Relaxed point defects in N7Mg3Li15 (P3m1)

Each is one defect in a periodic cell, named by the atoms that it adds and removes. Nearby atoms may have rearranged, and its site needn't be the most stable one. Unless it was free, the lattice is the bulk crystal's, which may come from another functional.

One interstitial N atom (Li105Mg21N50, charge +2, atomic moments summing to 0.7 μB), loosely relaxed in r2SCAN:
176
Lattice="-7.0383 -6.0953 0 -8.7978 3.0477 0 0 0 -21.1791" pbc="T T T"
N -15.803 -3.055 -21.167
N -5.287 -3.058 -21.177
N -8.794 -3.049 -21.159
N -10.52 0.017 -21.158
N -7.034 -0.005 -21.162
Mg -10.571 -4.073 -20.512
Mg -7.053 -4.088 -20.459
Mg -12.305 -0.974 -20.485
Mg -8.785 -1.033 -20.458
Mg -5.245 -1.007 -20.51
Mg -1.756 -0.981 -20.478
Mg -6.978 2.038 -20.469
Li -8.808 -3.059 -19.068
Li -12.289 -3.02 -19.073
Li -5.281 -3.043 -19.078
Li -10.543 0.021 -19.071
Li -7.016 -0.004 -19.075
Li -3.514 0.009 -19.072
Li -8.766 3.033 -19.06
N -10.551 -4.057 -18.324
N -7.032 -4.064 -18.309
N -12.303 -1.006 -18.318
N -8.789 -1.01 -18.308
N -5.267 -1.015 -18.325
N -1.739 -1.007 -18.314
N -7.019 2.04 -18.312
Mg -8.789 -5.076 -17.661
Mg -14.062 -2.021 -17.662
Mg -10.544 -2.021 -17.659
Mg -7.033 -2.028 -17.666
Mg -3.507 -2.022 -17.67
Mg -8.778 1.017 -17.658
Mg -5.267 1.022 -17.668
Li -5.268 -1.01 -16.253
Li -10.545 -4.058 -16.249
Li -7.028 -4.059 -16.243
Li -12.307 -1.008 -16.245
Li -8.785 -1.014 -16.241
Li -1.747 -1.011 -16.245
Li -7.025 2.036 -16.244
N -8.786 -5.07 -15.47
N -14.064 -2.028 -15.471
N -10.549 -2.026 -15.47
N -7.025 -2.024 -15.473
N -3.511 -2.026 -15.475
N -8.789 1.02 -15.472
N -5.265 1.022 -15.473
Mg -15.825 -3.042 -14.828
Mg -12.306 -3.043 -14.828
Mg -8.788 -3.037 -14.827
Mg -5.27 -3.042 -14.831
Mg -10.55 0.006 -14.827
Mg -7.027 0.008 -14.831
Mg -3.507 0.005 -14.832
Li -8.79 -5.073 -13.46
Li -14.06 -2.021 -13.455
Li -10.551 -2.023 -13.453
Li -7.026 -2.023 -13.456
Li -3.513 -2.03 -13.457
Li -8.785 1.019 -13.461
Li -5.266 1.019 -13.456
N -7.03 -6.089 -12.564
N -12.309 -3.041 -12.559
N -8.789 -3.042 -12.561
N -5.272 -3.04 -12.567
N -10.549 0.007 -12.563
N -7.03 0.007 -12.571
N -3.511 0.007 -12.565
Li -10.547 -4.055 -12.518
Li -7.026 -4.058 -12.526
Li -12.309 -1.007 -12.507
Li -8.787 -1.009 -12.521
Li -5.271 -1.008 -12.515
Li -1.75 -1.008 -12.529
Li -7.028 2.037 -12.527
Li -8.781 -5.074 -11.387
Li -14.074 -2.047 -11.371
Li -10.542 -2.024 -11.373
Li -7.038 -2.043 -11.373
Li -3.505 -2.013 -11.376
Li -8.799 1.025 -11.388
Li -5.268 1.027 -11.375
Li -5.261 -3.053 -10.451
Li -7.039 0.007 -10.46
Li -8.803 -3.056 -10.43
Li -12.298 -3.04 -10.433
Li -10.554 0.011 -10.438
Li -3.5 0.022 -10.442
Li -0.006 -0.003 -10.435
N -8.788 -5.078 -9.4
Li -7.041 -4.057 -9.36
N -14.07 -2.029 -9.38
N -10.548 -2.033 -9.38
N -7.029 -2.028 -9.385
N -3.511 -2.034 -9.386
Li -8.791 -1.01 -9.362
Li -5.272 -1.021 -9.374
N -8.789 1.018 -9.405
N -5.271 1.015 -9.385
Li -7.036 2.032 -9.36
Li -10.549 -4.068 -9.333
Li -12.309 -1.018 -9.341
Li -1.751 -1.013 -9.345
Li -7.018 -6.063 -8.273
Li -12.324 -3.068 -8.27
Li -5.292 -3.052 -8.291
Li -8.799 -3.009 -8.266
Li -10.552 0.001 -8.278
Li -7.011 -0.006 -8.306
Li -3.537 -0.034 -8.284
Li -8.753 1.017 -7.35
Li -8.838 -5.066 -7.338
Li -3.54 -2.066 -7.307
Li -14.029 -2.013 -7.313
Li -10.603 -2.019 -7.297
Li -7.002 -2.01 -7.305
Li -5.275 0.99 -7.303
Li -7.064 -4.072 -6.275
Li -8.787 -1.031 -6.279
Li -1.734 -1.024 -6.303
N -7.04 0.004 -6.273
N -3.507 0 -6.261
Li -10.556 -4.059 -6.214
N -8.804 -3.052 -6.236
N -5.303 -3.055 -6.233
N -12.33 -3.026 -6.216
Li -5.277 -1.007 -6.196
N -10.548 0 -6.248
Li -7.038 2.043 -6.22
N -8.798 3.045 -6.244
Li -12.318 -0.993 -6.144
Li -8.779 -5.147 -5.191
Li -7.062 -2.114 -5.157
Li -14.154 -2.009 -5.197
Li -10.508 -2.016 -5.152
Li -3.432 -1.923 -5.16
Li -8.786 0.949 -5.219
Li -5.293 1.075 -5.151
Li -8.794 -3.176 -4.178
Li -12.193 -3.057 -4.155
Li -5.19 -2.802 -4.171
Li -10.51 0.032 -4.189
Li -7.041 -0.027 -4.227
Li -3.544 0.05 -4.158
Li -8.95 2.851 -4.177
Li -8.793 -1.095 -3.28
N -8.847 0.909 -3.152
N -8.755 -5.151 -3.121
N -14.539 -2.462 -3.113
N -10.543 -2.03 -3.084
N -7.018 -2.03 -3.102
N -3.603 -1.889 -3.126
N -13.698 -1.579 -3.058
N -5.233 1.134 -3.129
Li -10.472 -4.075 -2.986
Li -1.848 -1.084 -3.028
Li -5.319 -0.85 -3.021
Li -7.118 -4.002 -2.888
Li -7.078 1.709 -2.868
Li -12.063 -0.747 -2.848
Li -12.142 -3.084 -1.929
Li -8.836 -2.868 -1.914
Li -5.228 -2.745 -1.923
Li -7.272 -0.266 -1.895
Li -10.19 -0.047 -1.898
Li -3.511 -0.019 -1.946
Li -8.984 2.872 -1.924
Li -5.329 0.983 -0.879
Li -8.803 -5.03 -0.835
Li -3.397 -2.011 -0.827
Li -7.027 -2.108 -0.693
Li -14.075 -2.01 -0.71
Li -10.571 -2.002 -0.738
Li -8.736 1.032 -0.624
N -12.313 -3.009 -0.002
N -3.5 0.007 -0.001

N in place of one Mg atom (Li105Mg20N50, charge +3), loosely relaxed in r2SCAN:
175
Lattice="-7.0383 -6.0953 0 -8.7978 3.0477 0 0 0 -21.1791" pbc="T T T"
N -7.051 -4.101 -21.158
Mg -10.62 -4.187 -20.457
Mg -6.897 2.036 -20.452
Mg -12.19 -1.114 -20.411
Mg -1.882 -1.046 -20.413
Mg -5.345 -0.855 -20.447
Mg -8.78 -0.842 -20.406
Li -7.009 -5.714 -19.151
Li -8.475 -3.252 -19.163
Li -5.627 -3.222 -19.174
Li -12.297 -3.041 -18.967
Li -7.057 0.013 -18.955
Li -3.509 -0.017 -18.962
Li -10.565 0.015 -18.935
N -10.531 -4.098 -18.35
N -5.323 -1.007 -18.351
N -12.298 -1.046 -18.339
N -8.776 -0.977 -18.337
N -1.795 -1.006 -18.335
N -7.014 2.077 -18.346
N -7.035 -4.057 -18.091
Mg -10.453 -2.088 -17.669
Mg -3.627 -2.084 -17.669
Mg -8.795 1.143 -17.662
Mg -5.275 1.022 -17.612
Mg -8.779 -5.077 -17.545
Mg -14.077 -2.006 -17.547
Mg -7.047 -2.037 -17.547
Li -10.559 -4.063 -16.174
Li -1.817 -1.059 -16.225
Li -12.243 -1.034 -16.224
Li -5.28 -1.001 -16.169
Li -8.811 -0.938 -16.227
Li -7.029 2.036 -16.172
Li -7.035 -4.057 -16.124
N -10.545 -2.028 -15.487
N -3.526 -2.033 -15.487
N -8.802 1.033 -15.485
N -5.275 1.024 -15.472
N -8.819 -5.077 -15.423
N -14.059 -2.041 -15.425
N -7.028 -2.001 -15.424
Mg -5.26 -3.051 -14.771
Mg -12.311 -3.036 -14.759
Mg -8.794 -3.019 -14.774
Mg -10.557 0.006 -14.775
Mg -7.042 0.012 -14.761
Mg -3.517 0.001 -14.76
Mg -0.017 -0.002 -14.772
Li -8.802 -5.06 -13.413
Li -14.081 -2.04 -13.413
Li -10.548 -2.025 -13.42
Li -7.022 -2.026 -13.413
Li -3.52 -2.033 -13.42
Li -8.801 1.028 -13.42
Li -5.277 1.022 -13.419
N -10.557 0.007 -12.565
N -7.041 -6.092 -12.54
Li -10.553 -4.059 -12.472
Li -7.035 -4.056 -12.48
N -12.307 -3.045 -12.545
N -8.798 -3.036 -12.541
N -5.273 -3.043 -12.539
Li -12.314 -1.013 -12.477
Li -8.791 -1.005 -12.476
Li -5.279 -1.009 -12.472
Li -1.762 -1.006 -12.476
N -7.039 0.016 -12.545
N -3.526 0.001 -12.545
Li -7.034 2.042 -12.472
Li -8.787 -5.081 -11.334
Li -14.074 -2.019 -11.333
Li -10.551 -2.035 -11.342
Li -7.043 -2.033 -11.333
Li -3.525 -2.028 -11.34
Li -8.79 1.027 -11.341
Li -5.276 1.019 -11.34
Li -7.033 -6.092 -10.397
Li -12.313 -3.045 -10.4
Li -8.8 -3.047 -10.396
Li -5.279 -3.04 -10.394
Li -10.556 0.004 -10.406
Li -7.036 0.006 -10.399
Li -3.52 0.004 -10.399
N -8.793 -5.079 -9.358
N -14.072 -2.031 -9.357
N -10.553 -2.03 -9.363
N -7.033 -2.031 -9.356
N -3.514 -2.031 -9.361
N -8.794 1.016 -9.362
N -5.274 1.016 -9.362
Li -10.557 -4.064 -9.31
Li -7.037 -4.063 -9.31
Li -12.316 -1.015 -9.314
Li -8.798 -1.016 -9.315
Li -5.277 -1.015 -9.31
Li -1.758 -1.016 -9.315
Li -7.037 2.03 -9.31
Li -7.04 -6.093 -8.243
Li -12.321 -3.042 -8.244
Li -8.797 -3.044 -8.242
Li -5.279 -3.047 -8.24
Li -10.559 0.002 -8.245
Li -7.042 -0.004 -8.243
Li -3.516 0.001 -8.244
Li -8.796 -5.078 -7.274
Li -14.077 -2.032 -7.272
Li -10.558 -2.031 -7.279
Li -7.036 -2.031 -7.271
Li -3.517 -2.028 -7.275
Li -8.796 1.017 -7.279
Li -5.279 1.016 -7.283
N -7.041 -6.093 -6.213
Li -10.56 -4.061 -6.208
Li -7.04 -4.06 -6.205
N -12.321 -3.044 -6.212
N -8.804 -3.046 -6.211
N -5.285 -3.045 -6.207
Li -12.322 -1.012 -6.205
Li -8.798 -1.018 -6.206
Li -5.278 -1.014 -6.204
Li -1.756 -1.01 -6.205
N -10.562 0.002 -6.207
N -7.044 0.002 -6.21
N -3.523 0 -6.211
Li -7.039 2.035 -6.206
Li -8.803 -5.071 -5.123
Li -14.085 -2.036 -5.12
Li -10.569 -2.031 -5.13
Li -7.031 -2.035 -5.119
Li -3.509 -2.029 -5.125
Li -8.794 1.002 -5.131
Li -5.28 1.013 -5.136
Li -12.332 -3.062 -4.18
Li -8.818 -3.023 -4.184
Li -5.251 -3.046 -4.18
Li -10.55 -0.004 -4.178
Li -7.026 0 -4.175
Li -3.528 0.013 -4.179
Li -8.817 3.018 -4.188
N -8.801 -5.078 -3.053
Li -10.551 -4.06 -3.087
Li -7.038 -4.069 -3.136
Li -12.329 -1.037 -3.064
Li -8.778 -1.024 -3.054
Li -5.28 -1.036 -3.081
Li -1.774 -1.001 -3.063
N -5.279 1.011 -3.071
Li -7.054 2.027 -3.081
N -3.53 -2.054 -3.037
N -14.076 -2.044 -3.047
N -10.534 -2.036 -3.044
N -7.031 -2.038 -3.043
N -8.81 1.027 -3.047
Li -7.02 -6.023 -2.072
Li -12.316 -3.124 -2.058
Li -8.743 -3.117 -2.068
Li -5.351 -3.075 -2.06
Li -10.561 0 -2.082
Li -3.608 0.033 -2.056
Li -6.97 0.031 -2.048
Li -8.889 -5.181 -0.966
Li -13.97 -2.072 -0.954
Li -10.756 -1.931 -1.047
Li -3.312 -1.901 -1.032
Li -8.787 0.796 -1.047
Li -5.28 1.032 -0.96
Li -7.076 -1.941 -0.942
N -7.031 -5.488 -0.013
N -8.247 -3.431 -0.014
N -5.885 -3.399 -0.022
N -12.236 -3.043 -0.009
N -3.551 -0.062 -0.012
N -10.56 0.009 -0.004
N -7.086 0.066 -0.006

N in place of one Mg atom (Li105Mg20N50, charge -5), loosely relaxed in r2SCAN:
175
Lattice="-7.0383 -6.0953 0 -8.7978 3.0477 0 0 0 -21.1791" pbc="T T T"
Mg -10.577 -4.041 -20.555
Mg -7.003 -4.049 -20.563
Mg -12.29 -0.991 -20.56
Mg -8.794 -1.027 -20.563
Mg -1.771 -0.975 -20.563
Mg -7.049 2.017 -20.561
Mg -5.273 -1 -20.517
Li -7.035 -6.085 -19.16
Li -8.771 -3.078 -19.146
Li -12.365 -3.034 -19.142
Li -5.194 -3.032 -19.077
Li -7.075 -0.06 -19.079
Li -10.523 0.056 -19.142
Li -3.558 0.085 -19.075
N -7.034 -4.093 -18.478
N -1.72 -0.975 -18.477
N -7.073 2.059 -18.478
N -10.622 -4.037 -18.433
N -8.77 -1.069 -18.439
N -12.27 -0.945 -18.439
N -5.269 -0.999 -18.346
Mg -10.557 -2.017 -17.778
Mg -8.753 -5.095 -17.651
Mg -14.124 -2.042 -17.655
Mg -8.788 1.081 -17.65
Mg -6.999 -2.195 -17.622
Mg -3.371 -1.9 -17.614
Mg -5.444 1.094 -17.617
Li -10.595 -4.053 -16.395
Li -12.292 -0.973 -16.404
Li -8.775 -1.036 -16.405
Li -5.269 -1.004 -16.309
N -9.066 -4.908 -15.656
N -13.804 -1.869 -15.657
N -8.792 0.715 -15.653
N -10.562 -2.015 -15.62
N -7.001 -2.045 -15.509
N -3.505 -1.978 -15.494
N -5.31 1.01 -15.49
Li -7.028 -4.784 -15.426
Li -1.139 -0.628 -15.431
Li -7.687 2.405 -15.415
Mg -12.286 -3.031 -15.019
Mg -8.821 -3.006 -15.004
Mg -10.562 -0.022 -14.995
Mg -5.22 -3.017 -14.912
Mg -7.042 -0.05 -14.904
Mg -3.553 0.05 -14.891
N -7.046 -6.088 -13.958
Li -8.678 -5.077 -13.758
Li -14.186 -2.071 -13.762
Li -8.804 1.135 -13.773
Li -10.552 -2.05 -13.558
Li -7.059 -2.257 -13.522
Li -3.336 -1.959 -13.485
Li -5.459 1.178 -13.491
Li -10.46 -4.169 -12.559
N -8.813 -2.973 -12.62
N -5.346 -3.047 -12.629
Li -12.45 -1.039 -12.593
Li -5.273 -1.005 -12.63
Li -8.755 -0.896 -12.628
Li -1.307 -0.734 -12.595
N -10.585 -0.038 -12.567
N -7.024 0.086 -12.583
Li -7.475 2.295 -12.572
Li -7.022 -4.58 -12.533
N -12.265 -3.064 -12.531
N -3.43 -0.064 -12.538
Li -10.58 -1.992 -11.579
Li -7.061 -2.372 -11.528
Li -3.135 -1.888 -11.482
Li -5.633 1.163 -11.48
N -15.782 -3.026 -11.237
Li -8.795 1.139 -11.178
Li -8.735 -5.373 -11.026
Li -14.122 -2.189 -11.041
Li -5.09 -2.83 -10.651
Li -8.921 -3.01 -10.559
Li -7.091 -0.284 -10.555
Li -3.859 0.007 -10.554
Li -12.064 -3.105 -10.474
Li -10.488 -0.167 -10.424
Li -7.002 -4.353 -9.8
N -7.04 -2.17 -9.454
N -10.567 -2.11 -9.451
Li -7.093 2.024 -9.539
Li -8.956 2.724 -9.532
N -3.586 -2.058 -9.412
N -5.321 0.983 -9.377
Li -8.789 -1.186 -9.287
Li -12.335 -1.059 -9.314
Li -5.345 -1.065 -9.265
Li -1.895 -1.126 -9.335
Li -10.529 -4.129 -9.238
N -8.865 0.745 -9.182
N -8.845 -5.15 -9.012
N -14.011 -2.068 -8.994
Li -5.475 -3.22 -8.44
Li -8.545 -3.262 -8.327
Li -12.474 -3.13 -8.283
Li -3.473 -0.045 -8.265
Li -7.125 0.119 -8.304
Li -10.476 -0.07 -8.213
Li -6.928 -5.546 -7.835
Li -10.539 -2.223 -7.385
Li -3.662 -2.185 -7.365
Li -6.976 -2.01 -7.313
Li -5.256 0.958 -7.287
Li -8.83 1.13 -7.283
Li -8.98 -5.029 -7.1
Li -13.774 -1.856 -7.103
Li -8.79 -0.95 -6.318
Li -1.797 -1.004 -6.255
N -12.29 -3.031 -6.183
N -8.793 -3.007 -6.216
N -5.264 -3.022 -6.222
Li -5.266 -1.005 -6.151
N -10.55 0.045 -6.185
N -7.007 0.029 -6.23
N -3.548 0.028 -6.167
Li -7.038 2.078 -6.235
Li -10.583 -4.045 -6.056
Li -7.034 -4.008 -6.058
N -7.063 -6.078 -6.007
Li -12.214 -0.987 -6.044
Li -10.441 -1.967 -5.156
Li -7.1 -1.95 -5.124
Li -3.478 -1.946 -5.139
Li -5.328 1.042 -5.119
Li -8.825 1.065 -5.109
Li -8.737 -5.184 -5.008
Li -14.13 -2.092 -5.016
Li -5.266 -2.98 -4.16
Li -8.801 -3.059 -4.13
Li -12.236 -3.014 -4.137
Li -10.557 0.035 -4.125
Li -7.05 0.041 -4.13
Li -3.583 0.034 -4.107
Li -8.79 2.995 -4.028
N -8.793 -5.062 -3.053
N -14.065 -2.019 -3.057
N -10.551 -2.016 -3.135
N -7.042 -2.023 -3.125
N -3.521 -2.013 -3.119
N -8.788 1.023 -3.089
N -5.27 1.031 -3.107
Li -7.023 -4.052 -3.021
Li -10.548 -4.044 -2.971
Li -12.316 -0.998 -3.021
Li -8.802 -1.011 -3.036
Li -5.294 -1.004 -2.982
Li -1.773 -1.004 -2.985
Li -7.014 2.045 -2.995
Li -7.031 -6.059 -1.953
Li -5.269 -3.071 -1.987
Li -12.339 -3.028 -1.988
Li -8.755 -3.033 -1.985
Li -10.547 0.006 -1.986
Li -7.078 0.018 -1.978
Li -3.506 0.025 -1.969
Li -8.79 -5.044 -0.871
Li -14.054 -2.031 -0.864
Li -10.55 -2.029 -0.902
Li -7.005 -2.006 -0.873
Li -3.537 -2.017 -0.885
Li -8.822 1.03 -0.874
Li -5.277 1.005 -0.883
N -7.033 -6.083 -0.064
N -12.322 -3.028 -0.064
N -8.795 -3.046 -0.064
N -10.543 0.02 -0.065
N -7.032 -0.01 -0.051
N -5.253 -3.019 -0.05
N -3.537 0.022 -0.046

N in place of one Mg atom (Li105Mg20N50, charge +2, atomic moments summing to 0.7 μB), loosely relaxed in r2SCAN:
175
Lattice="-7.0383 -6.0953 0 -8.7978 3.0477 0 0 0 -21.1791" pbc="T T T"
N -7.031 -4.068 -21.026
Mg -10.57 -4.165 -20.466
Mg -5.358 -0.942 -20.467
Mg -6.953 2.08 -20.469
Mg -12.282 -1.082 -20.437
Mg -1.824 -1.005 -20.433
Mg -8.763 -0.942 -20.434
Li -7 -5.633 -19.212
Li -8.415 -3.3 -19.215
Li -5.685 -3.243 -19.208
Li -12.297 -3.042 -19.007
Li -10.563 0.002 -19.002
Li -7.055 0.02 -19.003
Li -3.522 -0.02 -19.004
N -10.536 -4.104 -18.341
N -12.294 -1.052 -18.337
N -8.773 -0.968 -18.336
N -5.328 -1.007 -18.345
N -1.811 -1.014 -18.334
N -7.011 2.077 -18.341
N -7.036 -4.059 -18.053
Mg -10.448 -2.089 -17.706
Mg -3.629 -2.089 -17.701
Mg -8.8 1.147 -17.702
Mg -8.788 -5.089 -17.556
Mg -14.069 -2.012 -17.554
Mg -7.054 -2.029 -17.556
Mg -5.278 1.02 -17.639
Li -10.568 -4.059 -16.197
Li -1.822 -1.076 -16.247
Li -12.229 -1.032 -16.247
Li -5.274 -1.003 -16.196
Li -8.825 -0.924 -16.248
Li -7.035 2.026 -16.197
Li -7.037 -4.058 -16.124
N -10.549 -2.026 -15.483
N -3.524 -2.033 -15.481
N -8.804 1.03 -15.481
N -5.28 1.021 -15.47
N -8.822 -5.073 -15.417
N -14.063 -2.047 -15.416
N -7.027 -2.004 -15.417
Mg -5.254 -3.053 -14.79
Mg -12.314 -3.039 -14.776
Mg -8.799 -3.013 -14.792
Mg -10.558 0.005 -14.781
Mg -7.043 0.007 -14.776
Mg -3.518 0.004 -14.776
Mg -0.024 -0.009 -14.791
Li -8.804 -5.059 -13.42
Li -14.084 -2.041 -13.42
Li -10.551 -2.029 -13.426
Li -7.022 -2.026 -13.42
Li -3.523 -2.03 -13.425
Li -8.8 1.027 -13.425
Li -5.279 1.021 -13.427
N -10.558 0.006 -12.56
N -7.042 -6.092 -12.537
Li -10.554 -4.06 -12.477
Li -7.037 -4.056 -12.489
N -12.307 -3.045 -12.542
N -8.8 -3.036 -12.536
N -5.275 -3.043 -12.535
Li -12.316 -1.014 -12.483
Li -8.792 -1.006 -12.482
Li -5.281 -1.009 -12.477
Li -1.763 -1.006 -12.482
N -7.04 0.017 -12.542
N -3.529 0 -12.542
Li -7.034 2.042 -12.477
Li -8.786 -5.08 -11.339
Li -14.076 -2.018 -11.338
Li -10.552 -2.036 -11.345
Li -7.044 -2.035 -11.338
Li -3.527 -2.029 -11.344
Li -8.792 1.027 -11.344
Li -5.277 1.019 -11.343
Li -7.034 -6.092 -10.396
Li -12.315 -3.044 -10.4
Li -8.8 -3.047 -10.396
Li -5.28 -3.04 -10.395
Li -10.556 0.004 -10.405
Li -7.038 0.004 -10.4
Li -3.519 0.003 -10.4
N -8.794 -5.08 -9.362
N -14.072 -2.032 -9.362
N -10.554 -2.031 -9.363
N -7.034 -2.031 -9.361
N -3.515 -2.031 -9.363
N -8.795 1.016 -9.364
N -5.275 1.016 -9.362
Li -10.558 -4.066 -9.307
Li -7.038 -4.064 -9.306
Li -12.316 -1.016 -9.31
Li -8.798 -1.016 -9.31
Li -5.279 -1.015 -9.308
Li -1.759 -1.017 -9.31
Li -7.037 2.031 -9.308
Li -12.317 -3.046 -8.239
Li -8.8 -3.046 -8.238
Li -5.277 -3.046 -8.238
Li -10.56 0.001 -8.239
Li -7.041 0.001 -8.239
Li -3.521 -0.002 -8.239
Li -0.002 0 -8.239
Li -8.8 -5.081 -7.269
Li -14.074 -2.033 -7.269
Li -10.557 -2.031 -7.264
Li -7.037 -2.029 -7.268
Li -3.517 -2.031 -7.263
Li -8.798 1.016 -7.267
Li -5.278 1.016 -7.265
Li -10.561 -4.062 -6.192
Li -7.039 -4.061 -6.2
N -12.321 -3.045 -6.216
N -8.804 -3.047 -6.219
N -5.283 -3.045 -6.219
Li -12.321 -1.013 -6.189
Li -8.797 -1.018 -6.19
Li -5.278 -1.013 -6.192
Li -1.758 -1.01 -6.189
N -10.562 0.002 -6.211
N -7.044 0.001 -6.216
N -3.523 0 -6.216
N -0.002 0.001 -6.221
Li -7.038 2.032 -6.194
Li -8.797 -5.064 -5.118
Li -14.09 -2.041 -5.118
Li -10.564 -2.034 -5.109
Li -7.025 -2.039 -5.118
Li -3.514 -2.029 -5.106
Li -8.794 1.008 -5.113
Li -5.28 1.011 -5.107
Li -5.266 -3.06 -4.165
Li -12.341 -3.049 -4.158
Li -8.798 -3.028 -4.164
Li -10.552 -0.001 -4.16
Li -7.036 -0.019 -4.156
Li -3.506 0.018 -4.157
Li -0.02 -0.013 -4.167
N -8.804 -5.074 -3.078
Li -7.037 -4.068 -3.092
Li -10.556 -4.049 -3.074
N -14.076 -2.048 -3.078
N -7.022 -2.033 -3.077
Li -5.264 -1.031 -3.076
N -8.81 1.021 -3.054
N -5.277 1.013 -3.064
Li -7.057 2.019 -3.073
N -3.52 -2.053 -3.045
N -10.537 -2.029 -3.047
Li -12.331 -1.038 -3.047
Li -8.776 -1.025 -3.038
Li -1.769 -0.999 -3.041
Li -10.561 -0.004 -2.068
Li -7.012 -6.037 -2.04
Li -12.336 -3.137 -2.024
Li -8.758 -3.108 -2.037
Li -5.337 -3.055 -2.037
Li -6.95 0.023 -2.022
Li -3.593 0.06 -2.021
Li -8.815 -5.133 -0.955
Li -14.029 -2.031 -0.959
Li -7.067 -2.002 -0.954
Li -10.768 -1.929 -1.019
Li -3.311 -1.899 -1.014
Li -8.785 0.785 -1.022
Li -5.281 1.021 -0.889
N -7.012 -5.551 -0.025
N -8.305 -3.36 -0.028
N -5.784 -3.33 -0.025
N -12.237 -3.045 -0.001
N -3.551 -0.066 -0.001
N -10.561 0.003 -0.004
N -7.087 0.065 -0.002
